Relaxed structures from a DFT study of Ir(EtCp)(cod) adsorbed on Ir(111) precovered with 7.4 O per nm²

They can include metastable forms and reference structures, such as a clean host or a free molecule. Learned potentials proposed many of the starting structures, and made any amorphous part.

A slab (C15H21Ir151O12), relaxed in rev-vdW-DF2 with the first 100 atoms held:
199
Lattice="13.643 0 0 -6.8215 11.8152 0 0 0 32.5" pbc="T T F"
Ir 1.364 0.788 6
Ir 4.093 0.788 6
Ir 6.821 0.788 6
Ir 9.55 0.788 6
Ir 12.279 0.788 6
Ir 0 3.151 6
Ir 2.729 3.151 6
Ir 5.457 3.151 6
Ir 8.186 3.151 6
Ir 10.914 3.151 6
Ir -1.364 5.514 6
Ir 1.364 5.514 6
Ir 4.093 5.514 6
Ir 6.822 5.514 6
Ir 9.55 5.514 6
Ir -2.729 7.877 6
Ir 0 7.877 6
Ir 2.729 7.877 6
Ir 5.457 7.877 6
Ir 8.186 7.877 6
Ir -4.093 10.24 6
Ir -1.364 10.24 6
Ir 1.364 10.24 6
Ir 4.093 10.24 6
Ir 6.822 10.24 6
Ir 0 0 8.228
Ir 2.729 0 8.228
Ir 5.457 0 8.228
Ir 8.186 0 8.228
Ir 10.914 0 8.228
Ir -1.364 2.363 8.228
Ir 1.364 2.363 8.228
Ir 4.093 2.363 8.228
Ir 6.822 2.363 8.228
Ir 9.55 2.363 8.228
Ir -2.729 4.726 8.228
Ir 0 4.726 8.228
Ir 2.729 4.726 8.228
Ir 5.457 4.726 8.228
Ir 8.186 4.726 8.228
Ir -4.093 7.089 8.228
Ir -1.364 7.089 8.228
Ir 1.364 7.089 8.228
Ir 4.093 7.089 8.228
Ir 6.821 7.089 8.228
Ir -5.457 9.452 8.228
Ir -2.729 9.452 8.228
Ir 0 9.452 8.228
Ir 2.729 9.452 8.228
Ir 5.457 9.452 8.228
Ir 0 1.575 10.456
Ir 2.729 1.575 10.456
Ir 5.457 1.575 10.456
Ir 8.186 1.575 10.456
Ir 10.914 1.575 10.456
Ir -1.364 3.938 10.456
Ir 1.364 3.938 10.456
Ir 4.093 3.938 10.456
Ir 6.822 3.938 10.456
Ir 9.55 3.938 10.456
Ir -2.729 6.301 10.456
Ir 0 6.301 10.456
Ir 2.729 6.301 10.456
Ir 5.457 6.301 10.456
Ir 8.186 6.301 10.456
Ir -4.093 8.665 10.456
Ir -1.364 8.665 10.456
Ir 1.364 8.665 10.456
Ir 4.093 8.665 10.456
Ir 6.821 8.665 10.456
Ir -5.457 11.027 10.456
Ir -2.729 11.027 10.456
Ir 0 11.027 10.456
Ir 2.729 11.027 10.456
Ir 5.457 11.027 10.456
Ir 1.364 0.788 12.684
Ir 4.093 0.788 12.684
Ir 6.821 0.788 12.684
Ir 9.55 0.788 12.684
Ir 12.279 0.788 12.684
Ir 0 3.151 12.684
Ir 2.729 3.151 12.684
Ir 5.457 3.151 12.684
Ir 8.186 3.151 12.684
Ir 10.914 3.151 12.684
Ir -1.364 5.514 12.684
Ir 1.364 5.514 12.684
Ir 4.093 5.514 12.684
Ir 6.822 5.514 12.684
Ir 9.55 5.514 12.684
Ir -2.729 7.877 12.684
Ir 0 7.877 12.684
Ir 2.729 7.877 12.684
Ir 5.457 7.877 12.684
Ir 8.186 7.877 12.684
Ir -4.093 10.24 12.684
Ir -1.364 10.24 12.684
Ir 1.364 10.24 12.684
Ir 4.093 10.24 12.684
Ir 6.822 10.24 12.684
Ir 5.464 0.002 14.869
Ir 8.185 0.003 14.937
Ir 10.913 0.003 14.863
Ir 13.63 0.002 14.911
Ir 12.278 2.35 14.921
Ir 1.373 2.372 14.918
Ir 4.081 2.358 14.905
Ir 6.827 2.367 14.941
Ir 9.553 2.369 14.871
Ir -2.727 4.727 14.918
Ir -0.01 4.726 14.867
Ir 2.718 4.737 14.931
Ir 5.46 4.716 14.901
Ir 8.19 4.741 14.897
Ir -1.361 7.098 14.923
Ir 1.357 7.093 14.862
Ir 4.082 7.087 14.934
Ir 6.819 7.092 14.863
Ir 9.538 7.082 14.902
Ir 0 9.44 14.914
Ir 5.459 9.434 14.917
Ir -5.447 9.467 14.916
Ir -2.737 9.454 14.925
Ir 2.727 9.472 14.897
Ir -4.079 11.811 14.889
Ir 5.471 1.595 17.112
Ir 10.916 1.572 17.13
Ir -1.445 3.937 17.133
Ir 4.081 3.932 17.096
Ir 9.607 3.988 17.145
Ir -2.704 6.213 17.137
Ir -0.01 6.302 17.131
Ir 5.433 6.292 17.112
Ir 1.361 8.667 17.125
Ir 6.826 8.677 17.102
Ir -5.46 11.023 17.098
Ir 0.031 11.009 17.114
Ir 5.475 11.01 17.098
Ir -0.09 1.504 17.173
Ir 8.121 1.524 17.198
Ir 2.731 1.617 17.166
Ir 1.39 3.928 17.186
Ir 6.761 3.924 17.16
Ir 2.766 6.278 17.178
Ir 8.195 6.295 17.205
Ir -1.268 8.616 17.172
Ir 4.186 8.616 17.189
Ir -4.122 8.733 17.183
Ir -2.741 10.996 17.2
Ir 2.692 11.013 17.195
O 4.149 0.828 18.448
O -0.085 3.158 18.41
O 8.244 3.186 18.4
O -2.717 7.795 18.393
O 2.704 7.905 18.434
O 4.156 10.247 18.433
O 1.335 0.726 18.45
O 9.583 0.823 18.459
O 1.321 5.542 18.452
O 6.732 5.517 18.461
O 8.123 7.938 18.473
O -1.277 10.242 18.462
H 4.58 3.755 19.33
H 6.478 1.49 19.801
H 2.822 2.229 20.016
H 3.271 6.061 20.006
C 3.989 4.028 20.248
H 5.005 5.893 20.308
C 2.956 3.124 20.629
C 4.017 5.502 20.596
H 8.399 3.013 20.684
C 6.217 1.44 20.857
H -2.276 11.758 20.865
H 0.854 3.005 21.055
H 1.511 4.63 21.164
C 5.205 0.603 21.423
C 1.727 3.578 21.403
H 7.171 4.973 21.645
C 8.113 3.016 21.746
Ir 4.727 2.808 21.849
C 6.896 2.156 21.908
H 8.896 5.014 22.09
C 3.786 5.747 22.101
C 7.954 4.463 22.225
H 8.942 2.535 22.295
H 2.724 5.96 22.298
H 4.34 6.649 22.402
C 5.193 0.836 22.828
C 1.921 3.375 22.916
C 4.243 4.573 22.954
C 6.209 1.817 23.129
H 1.586 2.361 23.19
C 3.369 3.507 23.346
H 7.681 4.513 23.29
H 4.525 0.367 23.546
H 1.288 4.076 23.494
H 5.066 4.795 23.644
H 6.467 2.175 24.124
H 3.593 3.022 24.304

A slab (C15H21Ir151O12), relaxed in rev-vdW-DF2 with the first 100 atoms held:
199
Lattice="13.643 0 0 -6.8215 11.8152 0 0 0 32.5" pbc="T T F"
Ir 1.364 0.788 6
Ir 4.093 0.788 6
Ir 6.821 0.788 6
Ir 9.55 0.788 6
Ir 12.279 0.788 6
Ir 0 3.151 6
Ir 2.729 3.151 6
Ir 5.457 3.151 6
Ir 8.186 3.151 6
Ir 10.914 3.151 6
Ir -1.364 5.514 6
Ir 1.364 5.514 6
Ir 4.093 5.514 6
Ir 6.822 5.514 6
Ir 9.55 5.514 6
Ir -2.729 7.877 6
Ir 0 7.877 6
Ir 2.729 7.877 6
Ir 5.457 7.877 6
Ir 8.186 7.877 6
Ir -4.093 10.24 6
Ir -1.364 10.24 6
Ir 1.364 10.24 6
Ir 4.093 10.24 6
Ir 6.822 10.24 6
Ir 0 0 8.228
Ir 2.729 0 8.228
Ir 5.457 0 8.228
Ir 8.186 0 8.228
Ir 10.914 0 8.228
Ir -1.364 2.363 8.228
Ir 1.364 2.363 8.228
Ir 4.093 2.363 8.228
Ir 6.822 2.363 8.228
Ir 9.55 2.363 8.228
Ir -2.729 4.726 8.228
Ir 0 4.726 8.228
Ir 2.729 4.726 8.228
Ir 5.457 4.726 8.228
Ir 8.186 4.726 8.228
Ir -4.093 7.089 8.228
Ir -1.364 7.089 8.228
Ir 1.364 7.089 8.228
Ir 4.093 7.089 8.228
Ir 6.821 7.089 8.228
Ir -5.457 9.452 8.228
Ir -2.729 9.452 8.228
Ir 0 9.452 8.228
Ir 2.729 9.452 8.228
Ir 5.457 9.452 8.228
Ir 0 1.575 10.456
Ir 2.729 1.575 10.456
Ir 5.457 1.575 10.456
Ir 8.186 1.575 10.456
Ir 10.914 1.575 10.456
Ir -1.364 3.938 10.456
Ir 1.364 3.938 10.456
Ir 4.093 3.938 10.456
Ir 6.822 3.938 10.456
Ir 9.55 3.938 10.456
Ir -2.729 6.301 10.456
Ir 0 6.301 10.456
Ir 2.729 6.301 10.456
Ir 5.457 6.301 10.456
Ir 8.186 6.301 10.456
Ir -4.093 8.665 10.456
Ir -1.364 8.665 10.456
Ir 1.364 8.665 10.456
Ir 4.093 8.665 10.456
Ir 6.821 8.665 10.456
Ir -5.457 11.027 10.456
Ir -2.729 11.027 10.456
Ir 0 11.027 10.456
Ir 2.729 11.027 10.456
Ir 5.457 11.027 10.456
Ir 1.364 0.788 12.684
Ir 4.093 0.788 12.684
Ir 6.821 0.788 12.684
Ir 9.55 0.788 12.684
Ir 12.279 0.788 12.684
Ir 0 3.151 12.684
Ir 2.729 3.151 12.684
Ir 5.457 3.151 12.684
Ir 8.186 3.151 12.684
Ir 10.914 3.151 12.684
Ir -1.364 5.514 12.684
Ir 1.364 5.514 12.684
Ir 4.093 5.514 12.684
Ir 6.822 5.514 12.684
Ir 9.55 5.514 12.684
Ir -2.729 7.877 12.684
Ir 0 7.877 12.684
Ir 2.729 7.877 12.684
Ir 5.457 7.877 12.684
Ir 8.186 7.877 12.684
Ir -4.093 10.24 12.684
Ir -1.364 10.24 12.684
Ir 1.364 10.24 12.684
Ir 4.093 10.24 12.684
Ir 6.822 10.24 12.684
Ir 5.463 0.003 14.872
Ir 8.185 0.003 14.938
Ir 10.913 0.003 14.863
Ir 13.631 0.002 14.911
Ir 12.277 2.349 14.919
Ir 1.372 2.371 14.92
Ir 4.082 2.355 14.902
Ir 6.827 2.367 14.943
Ir 9.552 2.368 14.872
Ir -2.727 4.727 14.917
Ir -0.01 4.726 14.867
Ir 2.715 4.739 14.923
Ir 5.461 4.717 14.897
Ir 8.189 4.741 14.9
Ir -1.362 7.098 14.92
Ir 1.358 7.093 14.864
Ir 4.082 7.087 14.934
Ir 6.818 7.092 14.864
Ir 9.538 7.082 14.899
Ir 0.001 9.44 14.915
Ir 5.459 9.434 14.918
Ir -5.447 9.467 14.914
Ir -2.737 9.454 14.924
Ir 2.727 9.472 14.897
Ir -4.079 11.812 14.892
Ir 5.465 1.596 17.122
Ir 10.916 1.571 17.131
Ir -1.446 3.936 17.131
Ir 4.076 3.932 17.065
Ir 9.605 3.984 17.143
Ir -2.707 6.21 17.131
Ir -0.009 6.302 17.129
Ir 5.432 6.29 17.116
Ir 1.362 8.664 17.126
Ir 6.825 8.678 17.101
Ir -5.46 11.024 17.1
Ir 0.032 11.009 17.117
Ir 5.474 11.011 17.099
Ir -0.09 1.505 17.173
Ir 8.115 1.524 17.205
Ir 2.737 1.621 17.18
Ir 1.393 3.928 17.185
Ir 6.748 3.922 17.168
Ir 2.776 6.271 17.194
Ir 8.193 6.295 17.199
Ir -1.267 8.619 17.163
Ir 4.186 8.617 17.188
Ir -4.127 8.738 17.177
Ir -2.74 11 17.207
Ir 2.691 11.013 17.196
O 1.336 0.727 18.447
O -0.085 3.159 18.408
O 8.237 3.184 18.397
O -2.726 7.798 18.386
O 2.711 7.901 18.435
O 4.155 10.247 18.434
O 4.153 0.829 18.457
O 9.584 0.824 18.46
O 1.326 5.544 18.45
O 6.732 5.52 18.462
O 8.124 7.938 18.476
O -1.273 10.235 18.462
H 9.699 5.071 19.961
H -1.093 7.766 20.015
H -1.643 5.423 20.054
H -4.102 7.743 20.492
H 0.795 4.473 20.643
H 1.064 8.534 20.552
H 9.443 2.711 20.664
H 8.161 4.866 20.761
C -0.914 5.774 20.797
C -0.566 7.155 20.756
C 9.252 4.851 20.946
H 1.56 6.926 21.049
C 0.785 7.692 21.203
C 9.681 3.467 21.425
H -0.608 3.768 21.441
C -0.017 4.693 21.36
C -3.965 7.361 21.502
H 10.764 3.432 21.617
C 9.575 5.975 21.878
H 9.161 3.18 22.352
Ir -1.969 6.827 22.361
H 1.543 5.542 22.636
C 0.557 5.062 22.743
C -3.734 8.145 22.682
C 0.745 8.169 22.668
H -3.657 9.228 22.726
H 0.461 9.233 22.691
H 1.752 8.107 23.126
H 0.728 4.141 23.32
C 9.82 5.899 23.286
C -0.369 5.981 23.533
C -0.262 7.408 23.506
C -3.595 7.229 23.784
H 9.841 4.987 23.877
H -0.791 5.542 24.444
H -0.587 7.939 24.41
H -3.422 7.497 24.824

A slab (C15H21Ir151O12), relaxed in rev-vdW-DF2 with the first 100 atoms held:
199
Lattice="13.643 0 0 -6.8215 11.8152 0 0 0 32.5" pbc="T T F"
Ir 1.364 0.788 6
Ir 4.093 0.788 6
Ir 6.821 0.788 6
Ir 9.55 0.788 6
Ir 12.279 0.788 6
Ir 0 3.151 6
Ir 2.729 3.151 6
Ir 5.457 3.151 6
Ir 8.186 3.151 6
Ir 10.914 3.151 6
Ir -1.364 5.514 6
Ir 1.364 5.514 6
Ir 4.093 5.514 6
Ir 6.822 5.514 6
Ir 9.55 5.514 6
Ir -2.729 7.877 6
Ir 0 7.877 6
Ir 2.729 7.877 6
Ir 5.457 7.877 6
Ir 8.186 7.877 6
Ir -4.093 10.24 6
Ir -1.364 10.24 6
Ir 1.364 10.24 6
Ir 4.093 10.24 6
Ir 6.822 10.24 6
Ir 0 0 8.228
Ir 2.729 0 8.228
Ir 5.457 0 8.228
Ir 8.186 0 8.228
Ir 10.914 0 8.228
Ir -1.364 2.363 8.228
Ir 1.364 2.363 8.228
Ir 4.093 2.363 8.228
Ir 6.822 2.363 8.228
Ir 9.55 2.363 8.228
Ir -2.729 4.726 8.228
Ir 0 4.726 8.228
Ir 2.729 4.726 8.228
Ir 5.457 4.726 8.228
Ir 8.186 4.726 8.228
Ir -4.093 7.089 8.228
Ir -1.364 7.089 8.228
Ir 1.364 7.089 8.228
Ir 4.093 7.089 8.228
Ir 6.821 7.089 8.228
Ir -5.457 9.452 8.228
Ir -2.729 9.452 8.228
Ir 0 9.452 8.228
Ir 2.729 9.452 8.228
Ir 5.457 9.452 8.228
Ir 0 1.575 10.456
Ir 2.729 1.575 10.456
Ir 5.457 1.575 10.456
Ir 8.186 1.575 10.456
Ir 10.914 1.575 10.456
Ir -1.364 3.938 10.456
Ir 1.364 3.938 10.456
Ir 4.093 3.938 10.456
Ir 6.822 3.938 10.456
Ir 9.55 3.938 10.456
Ir -2.729 6.301 10.456
Ir 0 6.301 10.456
Ir 2.729 6.301 10.456
Ir 5.457 6.301 10.456
Ir 8.186 6.301 10.456
Ir -4.093 8.665 10.456
Ir -1.364 8.665 10.456
Ir 1.364 8.665 10.456
Ir 4.093 8.665 10.456
Ir 6.821 8.665 10.456
Ir -5.457 11.027 10.456
Ir -2.729 11.027 10.456
Ir 0 11.027 10.456
Ir 2.729 11.027 10.456
Ir 5.457 11.027 10.456
Ir 1.364 0.788 12.684
Ir 4.093 0.788 12.684
Ir 6.821 0.788 12.684
Ir 9.55 0.788 12.684
Ir 12.279 0.788 12.684
Ir 0 3.151 12.684
Ir 2.729 3.151 12.684
Ir 5.457 3.151 12.684
Ir 8.186 3.151 12.684
Ir 10.914 3.151 12.684
Ir -1.364 5.514 12.684
Ir 1.364 5.514 12.684
Ir 4.093 5.514 12.684
Ir 6.822 5.514 12.684
Ir 9.55 5.514 12.684
Ir -2.729 7.877 12.684
Ir 0 7.877 12.684
Ir 2.729 7.877 12.684
Ir 5.457 7.877 12.684
Ir 8.186 7.877 12.684
Ir -4.093 10.24 12.684
Ir -1.364 10.24 12.684
Ir 1.364 10.24 12.684
Ir 4.093 10.24 12.684
Ir 6.822 10.24 12.684
Ir 5.464 0.003 14.872
Ir 8.185 0.003 14.939
Ir 10.913 0.004 14.863
Ir 13.631 0.002 14.911
Ir 12.277 2.349 14.919
Ir 1.373 2.371 14.92
Ir 4.082 2.355 14.902
Ir 6.827 2.367 14.943
Ir 9.552 2.368 14.872
Ir -2.727 4.726 14.917
Ir -0.01 4.726 14.867
Ir 2.715 4.739 14.923
Ir 5.461 4.717 14.897
Ir 8.189 4.741 14.9
Ir -1.361 7.098 14.92
Ir 1.358 7.093 14.863
Ir 4.082 7.087 14.934
Ir 6.818 7.092 14.864
Ir 9.538 7.082 14.899
Ir 0.001 9.44 14.915
Ir 5.46 9.434 14.918
Ir -5.447 9.467 14.914
Ir -2.737 9.454 14.924
Ir 2.727 9.472 14.897
Ir -4.079 11.812 14.892
Ir 5.465 1.596 17.123
Ir 10.916 1.572 17.131
Ir -1.445 3.936 17.131
Ir 4.076 3.932 17.065
Ir 9.605 3.984 17.143
Ir -2.706 6.21 17.13
Ir -0.009 6.302 17.129
Ir 5.432 6.29 17.116
Ir 1.363 8.664 17.126
Ir 6.825 8.678 17.101
Ir -5.46 11.024 17.1
Ir 0.032 11.009 17.117
Ir 5.475 11.011 17.099
Ir -0.09 1.505 17.173
Ir 8.115 1.525 17.206
Ir 2.737 1.621 17.18
Ir 1.393 3.928 17.186
Ir 6.749 3.922 17.168
Ir 2.776 6.272 17.193
Ir 8.194 6.295 17.198
Ir -1.267 8.619 17.163
Ir 4.186 8.617 17.188
Ir -4.127 8.738 17.176
Ir -2.74 11 17.207
Ir 2.691 11.013 17.197
O 1.336 0.727 18.447
O -0.085 3.159 18.409
O 8.239 3.186 18.399
O 1.327 5.545 18.449
O -2.725 7.797 18.386
O 2.71 7.901 18.435
O 4.156 10.248 18.434
O 4.154 0.829 18.457
O 9.583 0.824 18.46
O 6.732 5.52 18.461
O 8.124 7.938 18.476
O -1.273 10.235 18.462
H 9.733 5.161 19.965
H -1.623 5.544 20.045
H -1.046 7.882 20.037
H -4.062 7.843 20.485
H 0.798 4.557 20.636
H 1.116 8.617 20.596
H 9.447 2.809 20.677
H 8.183 4.976 20.749
C -0.894 5.877 20.796
C -0.532 7.256 20.775
C 9.272 4.952 20.946
H 1.589 6.998 21.077
C 0.822 7.771 21.235
C 9.68 3.566 21.438
H -0.617 3.861 21.42
C -0.014 4.78 21.352
C -3.933 7.462 21.496
H 10.759 3.521 21.649
C 9.594 6.078 21.875
H 9.141 3.287 22.357
Ir -1.947 6.92 22.368
H 1.549 5.595 22.645
C 0.558 5.126 22.742
C -3.705 8.248 22.676
C 0.78 8.232 22.706
H -3.621 9.331 22.718
H 0.509 9.298 22.741
H 1.784 8.152 23.168
H 0.714 4.196 23.309
C 9.828 6.005 23.285
C -0.362 6.045 23.538
C -0.24 7.471 23.528
C -3.581 7.335 23.781
H 9.839 5.095 23.879
H -0.794 5.601 24.441
H -0.565 7.995 24.437
H -3.413 7.604 24.821

A slab (C15H21Ir151O12), relaxed in rev-vdW-DF2 with the first 100 atoms held:
199
Lattice="13.643 0 0 -6.8215 11.8152 0 0 0 32.5" pbc="T T F"
Ir 1.364 0.788 6
Ir 4.093 0.788 6
Ir 6.821 0.788 6
Ir 9.55 0.788 6
Ir 12.279 0.788 6
Ir 0 3.151 6
Ir 2.729 3.151 6
Ir 5.457 3.151 6
Ir 8.186 3.151 6
Ir 10.914 3.151 6
Ir -1.364 5.514 6
Ir 1.364 5.514 6
Ir 4.093 5.514 6
Ir 6.822 5.514 6
Ir 9.55 5.514 6
Ir -2.729 7.877 6
Ir 0 7.877 6
Ir 2.729 7.877 6
Ir 5.457 7.877 6
Ir 8.186 7.877 6
Ir -4.093 10.24 6
Ir -1.364 10.24 6
Ir 1.364 10.24 6
Ir 4.093 10.24 6
Ir 6.822 10.24 6
Ir 0 0 8.228
Ir 2.729 0 8.228
Ir 5.457 0 8.228
Ir 8.186 0 8.228
Ir 10.914 0 8.228
Ir -1.364 2.363 8.228
Ir 1.364 2.363 8.228
Ir 4.093 2.363 8.228
Ir 6.822 2.363 8.228
Ir 9.55 2.363 8.228
Ir -2.729 4.726 8.228
Ir 0 4.726 8.228
Ir 2.729 4.726 8.228
Ir 5.457 4.726 8.228
Ir 8.186 4.726 8.228
Ir -4.093 7.089 8.228
Ir -1.364 7.089 8.228
Ir 1.364 7.089 8.228
Ir 4.093 7.089 8.228
Ir 6.821 7.089 8.228
Ir -5.457 9.452 8.228
Ir -2.729 9.452 8.228
Ir 0 9.452 8.228
Ir 2.729 9.452 8.228
Ir 5.457 9.452 8.228
Ir 0 1.575 10.456
Ir 2.729 1.575 10.456
Ir 5.457 1.575 10.456
Ir 8.186 1.575 10.456
Ir 10.914 1.575 10.456
Ir -1.364 3.938 10.456
Ir 1.364 3.938 10.456
Ir 4.093 3.938 10.456
Ir 6.822 3.938 10.456
Ir 9.55 3.938 10.456
Ir -2.729 6.301 10.456
Ir 0 6.301 10.456
Ir 2.729 6.301 10.456
Ir 5.457 6.301 10.456
Ir 8.186 6.301 10.456
Ir -4.093 8.665 10.456
Ir -1.364 8.665 10.456
Ir 1.364 8.665 10.456
Ir 4.093 8.665 10.456
Ir 6.821 8.665 10.456
Ir -5.457 11.027 10.456
Ir -2.729 11.027 10.456
Ir 0 11.027 10.456
Ir 2.729 11.027 10.456
Ir 5.457 11.027 10.456
Ir 1.364 0.788 12.684
Ir 4.093 0.788 12.684
Ir 6.821 0.788 12.684
Ir 9.55 0.788 12.684
Ir 12.279 0.788 12.684
Ir 0 3.151 12.684
Ir 2.729 3.151 12.684
Ir 5.457 3.151 12.684
Ir 8.186 3.151 12.684
Ir 10.914 3.151 12.684
Ir -1.364 5.514 12.684
Ir 1.364 5.514 12.684
Ir 4.093 5.514 12.684
Ir 6.822 5.514 12.684
Ir 9.55 5.514 12.684
Ir -2.729 7.877 12.684
Ir 0 7.877 12.684
Ir 2.729 7.877 12.684
Ir 5.457 7.877 12.684
Ir 8.186 7.877 12.684
Ir -4.093 10.24 12.684
Ir -1.364 10.24 12.684
Ir 1.364 10.24 12.684
Ir 4.093 10.24 12.684
Ir 6.822 10.24 12.684
Ir 5.464 0.002 14.872
Ir 8.186 0.004 14.94
Ir 10.912 0.004 14.862
Ir 13.631 0.002 14.912
Ir 1.373 2.371 14.919
Ir 4.083 2.356 14.901
Ir 6.827 2.367 14.945
Ir 9.552 2.369 14.873
Ir 12.276 2.35 14.918
Ir -2.727 4.727 14.919
Ir -0.01 4.727 14.868
Ir 2.714 4.74 14.924
Ir 5.461 4.717 14.895
Ir 8.19 4.741 14.901
Ir -1.362 7.098 14.922
Ir 1.357 7.093 14.865
Ir 4.08 7.088 14.935
Ir 6.819 7.091 14.862
Ir 9.539 7.082 14.901
Ir 0 9.44 14.917
Ir 5.459 9.434 14.917
Ir -5.445 9.467 14.911
Ir -2.736 9.454 14.926
Ir 2.726 9.472 14.896
Ir -4.079 11.812 14.891
Ir 5.464 1.596 17.122
Ir 10.917 1.571 17.131
Ir -1.446 3.936 17.132
Ir 4.078 3.933 17.065
Ir 9.606 3.987 17.149
Ir -2.705 6.214 17.136
Ir -0.009 6.301 17.132
Ir 5.43 6.29 17.111
Ir 1.363 8.665 17.126
Ir 6.825 8.678 17.092
Ir -5.456 11.019 17.098
Ir 0.03 11.01 17.117
Ir 5.474 11.013 17.093
Ir -0.092 1.512 17.169
Ir 8.116 1.529 17.209
Ir 2.744 1.625 17.175
Ir 1.391 3.93 17.19
Ir 6.75 3.92 17.171
Ir 2.772 6.269 17.199
Ir 8.192 6.293 17.196
Ir -1.269 8.614 17.173
Ir 4.183 8.615 17.183
Ir -4.118 8.733 17.18
Ir -2.741 11.003 17.206
Ir 2.687 11.015 17.193
O 1.343 0.745 18.432
O -0.086 3.159 18.413
O 8.243 3.191 18.404
O -2.719 7.795 18.398
O 2.71 7.902 18.439
O 4.144 10.243 18.436
O 4.154 0.832 18.461
O 9.585 0.822 18.459
O 1.318 5.543 18.454
O 6.728 5.519 18.461
O 8.126 7.934 18.472
O -1.277 10.238 18.46
H 5.818 7.822 19.826
H -5.54 9.838 19.843
H 5.928 10.862 19.859
H 8.067 6.586 20.548
H -3.629 10.968 20.61
H -0.182 1.485 20.71
C -5.735 10.555 20.652
C 6.612 11.146 20.667
C 5.717 7.916 20.906
H 3.853 9.159 21.115
H 2.217 0.5 21.171
C -4.5 11.222 21.235
C 13.101 0.644 21.334
H 12.003 0.733 21.369
H 7.33 5.334 21.536
C 7.72 6.37 21.57
C 4.658 8.603 21.591
C 6.574 7.28 21.878
Ir 6.681 9.519 22.078
H 9.685 5.755 22.253
C 8.89 6.453 22.55
H 9.312 7.469 22.56
H -3.586 9.879 22.671
C -4.245 10.761 22.684
C 0.029 0.733 22.764
H 1.023 1.204 22.753
C 4.881 8.454 22.991
C 6.069 7.672 23.174
H -3.704 11.542 23.253
H -0.614 1.389 23.371
C -5.519 10.374 23.409
C 6.944 11.183 23.438
H 8.587 6.198 23.577
H 4.274 8.886 23.784
H 6.491 7.384 24.134
H -5.365 9.707 24.266
H 6.28 11.044 24.297
